Relaxed structures from a DFT study of interstitial H in amorphous Ga-Zn oxide (Ga:Zn = 5:1)

They can include metastable forms and reference structures, such as a clean host or a free molecule. Learned potentials proposed many of the starting structures, and made any amorphous part.

A periodic cell (Ga60HO102Zn12, charge -1), relaxed in HSE06:
175
Lattice="12.8269 0 0 0 12.8269 0 0 0 12.8269" pbc="T T T"
Ga 1.521 4.076 0.238
O 5.782 5.836 0.235
O 2.334 8.997 0.242
Ga 5.095 12.823 0.269
Ga 8.411 9.044 0.437
H 5.048 5.25 0.457
O 6.981 2.992 0.629
Ga 7.414 4.788 0.736
O 10.237 8.863 0.752
Ga 3.823 9.914 0.84
Ga 1.256 11.81 0.767
O 11.109 1.067 0.929
O 12.479 4.952 0.881
O 0.045 10.396 0.997
O 12.708 7.653 1.065
O 3.814 0.829 1.337
Ga 0.083 1.828 1.345
O 2.206 5.595 1.25
Ga 5.755 7.516 1.322
Ga 10.983 10.534 1.298
Ga 3.562 2.586 1.419
O 6.399 12.575 1.511
Ga 1.095 8.981 1.6
O 9.217 11.184 1.62
Ga 10.946 4.221 1.703
O 7.425 8.225 1.803
O 2.636 11.158 1.756
Zn 7.29 1.484 1.902
O 1.788 2.979 1.899
Ga 0.597 6.221 1.953
O 0.764 0.243 2.077
O 4.506 3.923 2.312
O 4.944 9.527 2.252
O 11.949 2.881 2.538
O 9.428 3.281 2.501
Ga 3.473 5.509 2.544
O 10.131 5.769 2.541
Ga 10.399 1.635 2.566
O 7.181 5.072 2.582
O 4.732 6.792 2.651
Zn 5.761 11.269 2.817
O 1.708 7.903 2.957
O 8.797 0.791 3.132
O 11.524 10.795 3.118
Zn 2.979 12.736 3.198
Ga 8.787 11.777 3.297
Ga 8.809 4.774 3.433
Ga 5.946 4.001 3.511
Ga 12.64 12.211 3.465
O 6.814 2.415 3.611
O 12.746 5.955 3.616
Ga 7.788 8.808 3.565
O 7.378 10.629 3.69
O 11.458 0.717 3.844
Ga 10.935 6.858 3.833
Zn 4.671 8.423 3.803
Zn 1.814 3.304 3.885
O 9.526 8.358 3.936
O 4.437 11.813 4.095
O 2.789 5.1 4.205
O 11.99 8.328 4.221
O 2.94 1.743 4.258
Ga 10.749 9.718 4.52
Ga 0.833 7.57 4.579
O 6.488 8.14 4.646
O 1.163 12.035 4.647
Ga 8.151 1.826 4.814
O 9.612 11.199 4.843
O 0.253 3.328 5.02
Ga 11.849 1.984 5.115
O 8.36 5.011 5.141
O 5.456 4.771 5.152
O 10.795 5.714 5.312
O 3.723 7.707 5.281
O 10.039 2.425 5.381
Ga 3.922 5.86 5.445
Ga 12.46 4.975 5.649
O 7.837 0.235 5.66
O 1.355 9.022 5.777
Ga 4.854 11.792 5.838
Ga 3.446 1.68 5.986
O 0.806 6.357 6.04
Ga 8.185 11.248 6.115
O 7.43 2.79 6.283
O 4.907 0.712 6.442
Ga 6.941 4.576 6.434
Ga 6.974 8.037 6.412
O 11.198 9.792 6.388
Ga 0.912 12.579 6.352
O 12.162 0.714 6.468
Ga 3.085 9.001 6.476
Ga 9.349 5.906 6.609
O 8.352 9.276 6.552
O 6.392 11.126 6.657
O 3.891 10.561 6.827
Ga 0.091 9.64 6.932
Zn 6.711 1.154 7.042
O 7.438 6.373 6.988
O 2.207 0.768 7.057
Ga 10.028 3.058 7.106
Zn 10.556 0.052 7.169
O 11.789 3.899 7.212
O 3.16 3.019 7.272
O 3.968 5.834 7.288
Ga 9.915 8.84 7.421
O 10.236 7.124 7.579
O 5.607 8.517 7.57
O 0.81 11.21 7.581
O 9.243 11.656 7.634
O 9.097 4.428 7.782
Zn 1.136 7.105 7.805
Ga 4.166 4.217 8.137
O 2.847 8.105 8.085
O 9.935 1.598 8.22
O 6.009 4.265 8.176
Ga 5.675 10.336 8.188
Ga 4.483 7.307 8.361
O 12.821 8.623 8.442
Ga 2.301 1.756 8.65
Ga 12.616 4.1 8.837
O 0.945 5.533 8.845
O 7.028 0.939 8.906
O 10.025 9.471 9.214
O 7.227 10.141 9.264
Ga 8.843 10.935 9.27
O 4.764 11.595 9.28
Ga 1.147 11.465 9.404
Ga 8.733 1.069 9.507
O 0.914 2.769 9.48
O 1.429 0.396 9.698
Zn 5.365 0.536 9.74
O 3.845 1.793 9.726
Zn 9.449 4.232 9.704
Ga 6.465 5.025 9.813
Ga 11.758 9.301 9.767
O 3.48 4.459 9.863
O 5.31 6.529 9.876
O 12.223 11.108 9.946
O 11.319 4.259 10.118
Ga 2.031 5.527 10.299
O 8.14 5.484 10.314
O 4.914 9.096 10.27
O 2.2 10.328 10.366
O 9.089 12.312 10.441
Ga 3.988 10.659 10.621
O 8.75 2.494 10.743
Ga 0.469 1.525 10.902
O 5.991 3.602 10.932
O 2.709 7.132 10.877
Zn 6.881 9.241 10.914
O 11.426 1.108 10.968
Ga 4.208 3.098 10.967
Ga 4.463 7.546 11.223
O 12.408 8.506 11.255
Zn 1.548 8.684 11.316
Ga 11.771 12.152 11.403
O 0.852 4.983 11.562
O 5.722 1.016 11.682
Ga 7.151 2.245 11.792
Ga 11.752 4.815 11.84
O 7.977 7.883 11.877
Ga 8.645 6.153 11.985
O 10.572 6.33 11.97
O 0.636 12.566 12.074
Ga 10.193 1.865 12.252
O 7.724 10.466 12.308
O 4.358 11.236 12.366
O 10.601 11.293 12.417
O 0.605 2.467 12.496
O 3.343 3.407 12.554
Ga 11.41 7.809 12.635
Ga 8.809 11.927 12.565
O 8.58 0.924 12.747
O 10.53 3.633 12.722
O 4.957 8.373 12.76

A periodic cell (Ga60O102Zn12), relaxed in r2SCAN:
174
Lattice="12.8269 0 0 0 12.8269 0 0 0 12.8269" pbc="T T T"
Ga 1.498 4.087 0.239
O 2.448 8.807 0.155
O 6.955 5.939 0.27
Ga 5.109 12.751 0.312
Ga 8.476 9.37 0.605
O 6.924 2.774 0.711
O 10.289 8.889 0.742
Ga 3.862 9.79 0.842
O 0.021 10.385 0.816
Ga 1.256 11.797 0.759
O 12.445 5.004 0.903
O 11.143 1.054 0.994
O 12.788 7.706 1.021
Ga 6.533 4.428 1.196
O 2.24 5.575 1.218
Ga 6.132 7.425 1.187
Ga 11.021 10.53 1.309
O 3.773 0.741 1.378
Ga 0.11 1.837 1.396
Ga 3.552 2.519 1.413
Ga 1.219 9.076 1.555
O 6.38 12.487 1.586
Ga 10.938 4.246 1.769
O 2.451 10.833 1.764
O 9.185 10.892 1.771
O 1.815 2.983 1.932
Ga 0.658 6.295 1.945
O 7.532 8.385 1.89
Zn 7.257 1.335 2.006
O 0.866 0.249 2.098
O 4.724 3.899 2.162
O 4.959 9.553 2.279
Ga 3.594 5.523 2.421
O 4.933 6.724 2.41
Ga 10.42 1.64 2.622
O 11.971 2.908 2.58
O 9.42 3.259 2.591
O 10.069 5.769 2.589
O 7.054 4.899 2.88
O 1.758 7.865 2.902
Zn 5.725 11.237 2.923
O 8.824 0.735 3.135
O 11.648 10.796 3.106
Ga 8.79 11.725 3.339
Zn 2.919 0.034 3.354
Ga 8.795 4.747 3.522
Ga 12.702 12.236 3.484
O 12.77 5.943 3.596
O 6.732 2.221 3.723
Zn 4.747 8.286 3.692
Ga 7.83 8.833 3.683
Ga 5.861 3.791 3.833
Ga 10.954 6.856 3.848
O 11.506 0.728 3.876
Zn 1.806 3.382 3.885
O 7.351 10.659 3.923
O 9.567 8.354 4.023
O 2.949 5.079 4.095
O 4.376 11.868 4.125
O 12.039 8.322 4.194
O 3.047 1.893 4.269
Ga 0.883 7.564 4.543
Ga 10.819 9.726 4.511
O 6.505 8.051 4.661
O 1.257 12.164 4.655
Ga 8.201 1.789 4.857
O 9.686 11.203 4.862
O 0.303 3.334 5.078
Ga 11.879 1.998 5.163
O 8.37 5.029 5.24
O 3.754 7.673 5.211
O 10.829 5.718 5.34
O 10.053 2.436 5.388
O 5.397 4.644 5.382
Ga 3.895 5.84 5.495
O 7.905 0.218 5.714
Ga 12.486 4.983 5.693
O 1.386 9.035 5.725
Ga 4.815 11.822 5.869
Ga 3.453 1.747 6.028
O 0.901 6.335 6.018
Ga 8.138 11.189 6.06
O 7.475 2.769 6.334
Ga 3.125 8.988 6.416
O 11.234 9.774 6.385
Ga 0.912 12.595 6.391
O 4.902 0.749 6.472
O 12.144 0.701 6.499
Ga 6.941 7.997 6.452
O 8.321 9.248 6.548
Ga 7.001 4.553 6.609
Ga 9.373 5.92 6.647
O 6.362 11.174 6.703
O 3.864 10.57 6.839
Ga 0.132 9.611 6.926
Zn 10.491 0.008 7.076
O 2.208 0.802 7.067
Zn 6.717 1.108 7.052
Ga 9.987 3.062 7.126
O 7.427 6.371 7.108
O 11.754 3.898 7.24
O 3.125 3.062 7.319
O 3.957 5.852 7.342
Ga 9.92 8.845 7.387
O 10.264 7.13 7.614
O 5.57 8.53 7.582
O 0.806 11.202 7.583
O 9.22 11.592 7.588
O 9.057 4.436 7.842
Zn 1.163 7.098 7.805
O 2.836 8.136 8.045
O 9.925 1.565 8.186
Ga 4.171 4.23 8.178
Ga 5.612 10.353 8.205
O 6.018 4.226 8.304
Ga 4.453 7.335 8.416
O 0.015 8.612 8.445
Ga 2.268 1.77 8.676
O 0.92 5.514 8.815
O 6.99 0.931 8.922
Ga 12.565 4.104 8.877
O 9.99 9.447 9.199
Ga 8.789 10.892 9.206
O 7.146 10.17 9.319
O 4.671 11.607 9.294
Ga 1.096 11.457 9.41
Ga 8.709 1.109 9.466
O 0.895 2.797 9.538
O 1.366 0.398 9.681
Zn 5.336 0.512 9.757
O 3.822 1.773 9.754
Zn 9.396 4.243 9.773
Ga 11.725 9.257 9.751
O 3.474 4.46 9.905
Ga 6.401 5.025 9.941
O 5.297 6.551 9.935
O 12.186 11.07 9.997
O 11.269 4.311 10.167
Ga 1.983 5.5 10.289
O 4.836 9.124 10.303
O 2.115 10.33 10.419
O 9.069 12.309 10.359
O 8.085 5.469 10.476
Ga 3.896 10.68 10.648
O 8.691 2.526 10.705
O 2.658 7.136 10.769
Ga 0.45 1.53 10.936
O 11.401 1.102 11.002
Ga 4.167 3.077 10.991
Zn 6.766 9.376 11.035
O 5.943 3.624 11.107
Ga 4.366 7.579 11.234
O 12.355 8.37 11.199
Zn 1.469 8.642 11.308
Ga 11.78 12.134 11.449
O 0.806 5.001 11.574
O 5.742 0.93 11.705
Ga 7.154 2.193 11.802
Ga 11.683 4.833 11.904
Ga 8.504 6.45 11.947
O 8.029 8.179 11.965
O 10.397 6.317 12.141
O 0.641 12.622 12.093
Ga 8.766 12.028 12.242
Ga 10.244 1.865 12.326
O 7.606 10.65 12.362
O 4.322 11.185 12.416
O 0.552 2.498 12.532
O 10.524 11.399 12.486
O 3.296 3.341 12.572
O 8.6 0.96 12.717
Ga 11.405 7.789 12.67
O 5.105 8.234 12.75
O 10.464 3.643 12.789
